Relaxed structures from a DFT study of the aqueous cleavage of the Si-N bond of Si(NHSiH3)2(NH2)-NH2 (a cluster model of silicon nitride) by HF; 3 further explicit waters

They can include metastable forms and fragments. Learned potentials proposed many of the starting structures.

The reactants' complex (1 F, 19 H, 4 N, 3 O and 3 Si atoms, singlet), relaxed in B3LYP-D4 in a continuum of water:
30
pbc="F F F"
N -2.148 -0.305 1.574
Si -0.522 -0.192 1.109
N 0.558 -0.716 2.314
Si 1.68 -2.041 2.258
N -0.151 -0.928 -0.377
Si -1.236 -1.724 -1.466
N -0.272 1.6 0.867
F 1.842 2.08 -0.639
O -2.113 2.308 -1.238
O 2.663 -0.3 -1.254
O 0.219 2.195 -2.669
H -2.896 0.181 1.084
H -2.494 -1.113 2.087
H 0.512 -0.231 3.212
H 2.858 -1.755 1.398
H 1.036 -3.271 1.738
H 2.154 -2.275 3.643
H 0.809 -0.804 -0.733
H -1.863 -2.921 -0.849
H -0.45 -2.144 -2.651
H -2.339 -0.832 -1.912
H 0.632 1.813 0.348
H -0.277 2.138 1.741
H 0.878 2.152 -1.92
H -1.028 1.98 0.257
H -2.646 1.522 -1.43
H 2.42 0.631 -0.987
H 3.179 -0.65 -0.513
H 0.326 1.36 -3.148
H -1.331 2.24 -1.843

The products' complex (1 F, 19 H, 4 N, 3 O and 3 Si atoms, singlet), relaxed in B3LYP-D4 in a continuum of water:
30
pbc="F F F"
N -0.278 -0.932 -1.627
Si 1.002 0.194 -0.647
N 2.331 -0.738 -1.261
Si 4.003 -0.497 -0.905
N 0.2 -0.159 0.848
Si 0.62 0.441 2.41
N -3.153 -1.183 1.759
F 2.115 1.242 0.179
O 0.416 1.483 -1.582
O -3.032 -0.28 -0.879
O -2.127 2.377 -0.967
H -0.161 -0.843 -2.64
H -1.269 -0.698 -1.416
H 2.135 -1.529 -1.87
H 4.327 -0.618 0.54
H 4.755 -1.562 -1.624
H 4.531 0.813 -1.369
H -0.627 -0.751 0.828
H 1.985 0.048 2.847
H -0.35 -0.146 3.374
H 0.527 1.92 2.529
H -2.066 2.789 -0.092
H -2.518 -1.958 1.968
H -0.166 -1.927 -1.408
H -3.066 -0.586 0.072
H -2.942 -0.446 2.437
H -4.096 -1.515 1.976
H -2.822 0.679 -0.839
H -1.207 2.088 -1.176
H 0.933 2.294 -1.464

An intermediate (1 F, 19 H, 4 N, 3 O and 3 Si atoms, singlet), relaxed in B3LYP-D4 in a continuum of water:
30
pbc="F F F"
N 1.635 0.625 0.247
Si -0.101 0.845 0.439
N -1.158 -0.265 -0.385
Si -1.755 -0.103 -1.992
N -0.739 2.123 1.438
Si -1.172 3.706 0.912
N -0.066 -0.375 2.01
F -0.131 1.905 -0.941
O 0.567 -3.275 -1.333
O 2.047 -1.078 -1.905
O 0.807 -3.092 1.385
H 2.122 1.433 -0.139
H 2.174 0.276 1.038
H -1.414 -1.134 0.077
H -2.576 -1.312 -2.279
H -2.629 1.084 -2.189
H -0.69 -0.036 -3.03
H -0.896 1.942 2.427
H -0.033 4.491 0.366
H -2.248 3.725 -0.114
H -1.683 4.436 2.105
H -1.001 -0.504 2.408
H 0.52 -0.015 2.77
H 1.117 -2.494 -1.607
H 1.009 -4.046 -1.72
H 1.889 -0.475 -1.115
H 0.289 -1.323 1.782
H 1.634 -0.617 -2.651
H 0.743 -3.208 0.403
H 1.742 -3.24 1.592

An intermediate (1 F, 19 H, 4 N, 3 O and 3 Si atoms, singlet), relaxed in B3LYP-D4 in a continuum of water:
30
pbc="F F F"
N 0.889 0.926 1.384
Si -0.57 0.247 0.21
N 0.586 -0.838 -0.549
Si 0.289 -1.693 -2.03
N -1.456 -0.296 1.603
Si -2.972 -1.119 1.588
N -0.747 1.861 -0.452
F -1.817 -0.356 -0.835
O 1.227 2.248 -2.37
O 0.751 -2.908 1.515
O 3.087 1.693 -0.427
H 1.266 0.187 1.986
H 1.687 1.295 0.836
H 1.575 -0.639 -0.4
H 1.578 -2.323 -2.426
H -0.145 -0.826 -3.158
H -0.714 -2.771 -1.863
H -1.068 -0.131 2.529
H -2.933 -2.424 0.878
H -3.332 -1.391 3.007
H -4.079 -0.324 0.992
H 2.498 1.915 -1.19
H -1.637 2.044 -0.914
H 0.579 1.677 2.009
H 1.149 1.565 -3.053
H 0.468 2.076 -1.737
H 0.106 -2.624 2.18
H 0.664 -2.233 0.802
H 3.59 2.503 -0.253
H -0.519 2.659 0.141

An intermediate (1 F, 19 H, 4 N, 3 O and 3 Si atoms, singlet), relaxed in B3LYP-D4 in a continuum of water:
30
pbc="F F F"
N -1.631 0.896 -0.667
Si 0.192 0.474 -0.717
N 0.63 -1.044 -0.046
Si 0.676 -2.563 -0.869
N 1.195 1.661 -1.459
Si 1.612 1.76 -3.137
N 0.343 1.333 1.023
F -0.104 -0.263 -2.252
O -2.877 -0.724 1.226
O 1.154 -1.396 3.003
O -1.073 -0.067 2.905
H -2.15 0.262 0.001
H -2.065 0.776 -1.588
H 0.871 -1.102 0.948
H 1.632 -2.592 -2.005
H 1.122 -3.575 0.126
H -0.649 -2.993 -1.388
H 1.624 2.373 -0.87
H 2.519 2.929 -3.282
H 2.33 0.56 -3.636
H 0.436 1.982 -4.017
H -1.381 0.364 3.714
H 0.085 2.325 1.011
H -1.832 1.858 -0.37
H 1.313 1.304 1.355
H -2.758 -1.667 1.037
H 0.262 -0.91 3.044
H 0.946 -2.326 3.172
H -2.183 -0.497 1.957
H -0.239 0.864 1.782
